Hexagonal ScAu2P2As from first principles

ScAu2P2As was derived from ScIn2P2As (P-6m2; itself a randomly generated crystal) by replacing In by Au.

How was it computed?
PBE+D3(BJ): plane-wave DFT (VASP), gave the structure

Computing times, on virtual CPUs of a shared server
Method | k-points | One run
PBE+D3(BJ) (VASP) | 10×10×4 | 1.8 min on 1 CPU
One run is the wall time to compute the 6-atom cell from scratch, at fixed geometry with those k-points, plus any analysis of its bands, orbitals and charges, which differs between methods.

A machine-learned potential finds that this structure, once disturbed, distorts and gains at least 225 meV per atom. The density of states is a broadened average over interpolated bands, and can be 20% or more from the value at the Fermi level itself. The formation energy's elemental references include orthorhombic P.

Where are the atoms?
data_ScAu2P2As
_symmetry_space_group_name_H-M 'P-6m2'
_symmetry_Int_Tables_number 187
_cell_length_a 4.356
_cell_length_b 4.356
_cell_length_c 7.872
_cell_angle_alpha 90
_cell_angle_beta 90
_cell_angle_gamma 120
loop_
_atom_site_label
_atom_site_fract_x
_atom_site_fract_y
_atom_site_fract_z
P1 0.6667 0.3333 0.1381
Sc1 0.6667 0.3333 0.5
As1 0 0 0.5
Au1 0 0 0.1721

What does the calculation predict?
Method | Formation energy (eV/atom) | Volume per atom (Å³) | Density of states at E_F (states/eV per atom)
PBE+D3(BJ) | −0.140 | 21.56 | 0.29

It has no band gap in PBE+D3(BJ), and the states at the Fermi level are mainly P p, Au d and Sc d.